In2HfC (P63/mmc)

In2HfC was built from Sc2SnN (P63/mmc; itself a constructed crystal) by replacing Sc by In, then replacing N by C, then replacing Sn by Hf.

The DFT code relaxed the cell in r2SCAN, with the DFT code's soft PAW datasets, plane waves to 500 eV, Gaussian smearing of 0.1 eV. A copy was also relaxed with the hybrid HSE06 and PBEsol.

Computing times, on virtual CPUs of a shared AMD EPYC server
Method | k-points | One run
r2SCAN | 10×10×2 | 32 s on 1 CPU
PBEsol | 10×10×2 | 20 s on 1 CPU
r2SCAN+SOC | 10×10×2 | 87 s on 2 CPUs
HSE06 | 8×8×2 | 56 s on 2 CPUs
One run is the wall time to compute the 8-atom cell from scratch, at fixed geometry with those k-points, plus any analysis of its bands, orbitals and charges, which differs between methods.

The formation energy's elemental references include diamond-cubic C. HSE06 tends to make a metal's bands too wide and its moments too large, so a GGA is often nearer to measurement. The density of states is a broadened average over interpolated bands, and can be 20% or more from the value at the Fermi level itself.

data_In2HfC
_symmetry_space_group_name_H-M 'P63/mmc'
_symmetry_Int_Tables_number 194
_cell_length_a 3.279
_cell_length_b 3.279
_cell_length_c 15.874
_cell_angle_alpha 90
_cell_angle_beta 90
_cell_angle_gamma 120
loop_
_atom_site_label
_atom_site_fract_x
_atom_site_fract_y
_atom_site_fract_z
C1 0 0 0
In1 0.6667 0.3333 0.0888
Hf1 0.3333 0.6667 0.25

At 0 K, PBEsol finds no imaginary vibration at the zone centre, though the machine-learned potential PET-OMAD-S finds it unstable, with imaginary vibration in a supercell of 32 atoms (down to 81i cm⁻¹). In r2SCAN it is unstable against its elements.

Property | Method and value
Formation energy (eV/atom) | r2SCAN gives 0.692, HSE06 gives 0.801, PBEsol gives 0.740
Volume per atom (Å³) | r2SCAN gives 18.47, HSE06 gives 18.69, PBEsol gives 17.99
Bulk modulus (GPa) | r2SCAN gives 103, PBEsol gives 104
Density of states at E_F (states/eV per atom) | r2SCAN gives 0.80, HSE06 gives 0.66, PBEsol gives 0.81
Shear modulus (GPa) | r2SCAN gives 37, PBEsol gives 36
Debye temperature from elasticity (K) | r2SCAN gives 251, PBEsol gives 246

It has no band gap in r2SCAN. It has none in HSE06 either.